Relaxed structures: Im-3m Li(110) on P4/mmm PdHg(101)

7 cells of Li(110) on 4 of PdHg(101), with [1-13] along [1-1-1]; the film is strained by +0.9% and −2.4% in the plane and +0.1% along its normal. The learned potential PET-MAD placed the film on the substrate, for up to three pairs of terminations. DFT then relaxed up to 6 Å on each side of the interface, with the rest of the substrate held and the rest of the film rigid, and the same atoms of each slab alone.

The interface (Hg20Li35Pd20), relaxed in r2SCAN+rVV10:
75
Lattice="3.0299 4.8528 0 -9.0897 4.8528 0 0 0 34.56" pbc="T T F"
Hg -7.582 4.413 6.578
Hg -4.552 4.413 6.578
Hg -1.523 4.413 6.578
Hg 1.507 4.413 6.578
Pd -3.037 2.018 6.852
Pd -0.007 2.018 6.852
Pd -6.067 6.87 6.852
Pd -3.037 6.87 6.852
Hg -1.519 1.539 9.112
Pd -6.061 3.997 9.094
Pd -3.031 3.997 9.094
Pd -0.001 3.997 9.094
Hg -7.579 6.392 9.112
Hg -4.549 6.392 9.112
Hg -1.519 6.392 9.112
Pd -6.061 8.85 9.094
Pd 0 1.069 11.442
Hg -4.545 3.496 11.442
Hg -1.515 3.496 11.442
Hg 1.515 3.496 11.442
Pd -6.06 5.922 11.442
Pd -3.03 5.922 11.442
Pd 0 5.922 11.442
Hg -4.545 8.349 11.442
Pd -3.036 7.906 13.742
Pd -3.011 3.046 13.775
Pd -0.015 3.033 13.792
Hg -7.565 5.489 13.814
Hg -4.547 5.478 13.83
Hg -1.509 5.498 13.769
Hg 1.515 5.464 13.808
Pd -6.058 7.891 13.777
Pd -2.923 5.014 16.132
Pd 0.032 0.161 16.16
Hg 1.455 2.743 16.228
Hg -4.586 2.772 16.161
Pd -0.097 5.071 16.156
Hg -4.463 7.557 16.177
Hg -1.529 2.534 16.267
Pd -6.068 5.246 16.264
Li 1.41 4.973 18.202
Li -1.38 4.167 18.329
Li -3.948 5.636 18.29
Li -8.113 5.998 18.335
Li -5.904 7.702 18.348
Li -3.561 2.082 18.405
Li -6.127 3.826 18.367
Li -1.455 1.809 20.795
Li 1.069 3.228 20.774
Li -5.886 5.935 20.834
Li -3.667 3.875 20.864
Li -3.238 7.261 20.907
Li -5.388 9.329 20.879
Li -1.051 5.316 20.968
Li 0.876 1.437 23.314
Li -3.886 2.13 23.314
Li -1.289 3.517 23.314
Li -6.05 4.21 23.314
Li 1.308 4.903 23.314
Li -3.453 5.596 23.314
Li -5.617 7.676 23.314
Li -1.508 1.788 25.729
Li 1.089 3.175 25.729
Li -3.673 3.868 25.729
Li -8.434 4.561 25.729
Li -1.076 5.255 25.729
Li -5.837 5.948 25.729
Li -3.24 7.334 25.729
Li 0.861 1.447 28.089
Li -3.901 2.14 28.089
Li -1.304 3.527 28.089
Li -6.065 4.22 28.089
Li 1.293 4.913 28.089
Li -3.468 5.607 28.089
Li -5.632 7.687 28.089

The strained slab of Im-3m Li(110) alone (Li35), relaxed in r2SCAN+rVV10:
35
Lattice="3.0299 4.8528 0 -9.0897 4.8528 0 0 0 23.04" pbc="T T F"
Li 0.857 1.448 6.748
Li -3.905 2.142 6.748
Li -1.308 3.528 6.748
Li -6.069 4.221 6.748
Li 1.289 4.915 6.748
Li -3.472 5.608 6.748
Li -5.636 7.688 6.748
Li -1.512 1.789 9.106
Li 1.085 3.176 9.106
Li -3.676 3.869 9.106
Li -8.438 4.562 9.106
Li -1.079 5.256 9.106
Li -5.841 5.949 9.106
Li -3.243 7.335 9.106
Li 0.873 1.437 11.517
Li -3.889 2.13 11.517
Li -1.291 3.517 11.517
Li -6.053 4.21 11.517
Li 1.306 4.903 11.517
Li -3.456 5.597 11.517
Li -5.62 7.676 11.517
Li -1.511 1.788 13.932
Li 1.086 3.175 13.932
Li -3.675 3.868 13.932
Li -8.437 4.562 13.932
Li -1.078 5.255 13.932
Li -5.84 5.948 13.932
Li -3.243 7.335 13.932
Li 0.858 1.447 16.292
Li -3.903 2.141 16.292
Li -1.306 3.527 16.292
Li -6.068 4.221 16.292
Li 1.291 4.914 16.292
Li -3.471 5.607 16.292
Li -5.635 7.687 16.292
